Relaxed surfaces of AgZnGaPo3 (Cm)

Miller indices refer to the conventional cell with roughly a = 14.9 Å, b = 4.5 Å, c = 6.4 Å, beta = 115.4°. A slab's termination, or an adsorbate's site, needn't be the most stable one. Unless it was free, the lattice is the bulk crystal's, which may come from another functional.

A (010) slab (5 Ag, 5 Ga, 15 Po and 5 Zn atoms), relaxed in r2SCAN+rVV10:
30
Lattice="6.476 0 0 0.0313 13.4923 0 0 0 23.3559" pbc="T T F"
Po 1.4 6.676 6.718
Po 1.838 11.029 7.048
Po 1.851 2.369 7.128
Ga 0.478 8.894 7.819
Zn 0.381 4.457 7.857
Ag 0.635 13.447 7.874
Ag 2.889 6.785 9.123
Ga 3.247 2.251 9.43
Zn 3.145 11.289 9.394
Po 4.73 13.467 9.368
Po 4.766 4.554 9.503
Po 4.83 8.993 9.498
Po 1.602 2.304 11.678
Zn 6.421 4.543 11.678
Po 1.58 6.723 11.678
Ga 0.058 8.942 11.678
Po 1.639 11.175 11.678
Ag 6.376 13.484 11.678
Ga 3.247 2.251 13.926
Po 4.766 4.554 13.853
Po 4.83 8.993 13.858
Zn 3.145 11.289 13.962
Po 4.73 13.467 13.988
Ag 2.889 6.785 14.233
Zn 0.381 4.457 15.499
Ga 0.478 8.894 15.537
Ag 0.635 13.447 15.482
Po 1.851 2.369 16.228
Po 1.838 11.029 16.308
Po 1.4 6.676 16.638

A (112) slab (5 Ag, 5 Ga, 15 Po and 5 Zn atoms), relaxed in r2SCAN+rVV10 with the first 6 atoms held:
30
Lattice="7.8043 0 0 0.1046 11.0515 0 0 0 23.6335" pbc="T T F"
Po 2.572 6.319 11.736
Po 7.665 2.542 11.842
Ag 2.549 3.497 11.833
Zn 7.802 10.868 11.817
Ga 5.126 7.125 11.889
Po 5.231 9.91 11.897
Po 5.408 10.057 6.641
Po 2.261 6.345 7.092
Po 7.685 2.747 7.444
Ga 7.297 0.073 7.938
Ag 4.611 7.675 7.929
Zn 2.306 3.932 8.141
Ag 4.301 10.484 9.202
Zn 1.357 7.196 9.442
Po 3.891 2.381 9.57
Po 6.492 6.332 9.637
Po 1.358 9.971 9.6
Ga 6.304 3.571 9.687
Po 1.241 9.883 14.017
Po 3.911 2.459 14.102
Zn 6.504 3.479 14.135
Po 6.512 6.221 14.057
Ga 3.787 10.707 14.197
Ag 1.566 7.021 14.311
Ag 7.193 0.199 15.723
Zn 4.711 7.316 15.697
Ga 2.212 3.693 15.775
Po 7.616 2.854 16.528
Po 4.919 9.885 16.478
Po 2.604 6.114 16.788

A (51-2) slab (5 Ag, 5 Ga, 15 Po and 5 Zn atoms), relaxed in r2SCAN+rVV10 with the first 6 atoms held:
30
Lattice="7.8173 0 0 -0.1303 11.0512 0 0 0 23.5811" pbc="T T F"
Po 1.174 6.449 11.729
Po 3.975 2.675 11.788
Ag 1.292 3.629 11.773
Zn 6.437 7.315 11.783
Po 6.398 10.041 11.846
Ga 3.832 10.94 11.852
Po 6.283 10.304 6.505
Po 3.897 2.806 7.335
Po 1.462 6.496 7.302
Ag 6.86 7.938 7.85
Zn 4.381 0.129 7.865
Ga 1.612 3.947 8.179
Ag 7.196 10.582 9.133
Po 7.694 2.509 9.519
Zn 5.258 3.697 9.525
Po 5.163 6.427 9.581
Ga 2.603 7.374 9.621
Po 2.432 10.143 9.58
Po 5.087 6.343 13.974
Po -0.029 2.575 14.056
Ga 5.242 3.548 14.116
Po 2.496 10.111 14.052
Zn -0.113 10.862 14.133
Ag 2.215 7.249 14.257
Ag 4.54 0.293 15.71
Zn 1.625 3.856 15.694
Ga 6.92 7.393 15.651
Po 4.045 2.977 16.448
Po 6.724 9.923 16.469
Po 1.225 6.272 16.745

A (100) slab (2 Ag, 2 Ga, 6 Po and 2 Zn atoms), relaxed in r2SCAN+rVV10 with the first 4 atoms held:
12
Lattice="4.4779 0 0 0 6.476 0 0 0 25.6698" pbc="T T F"
Po 0 1.73 11.686
Zn 2.239 3.286 11.724
Po 2.239 4.814 13.946
Ag 0 0.058 13.997
Po 0 1.327 7.025
Ag 2.239 2.762 7.891
Ga 0 0.199 9.405
Po 2.239 4.999 9.606
Po 0 1.809 16.238
Ga 2.239 3.439 16.237
Zn 0 6.182 17.84
Po 2.239 4.883 18.586
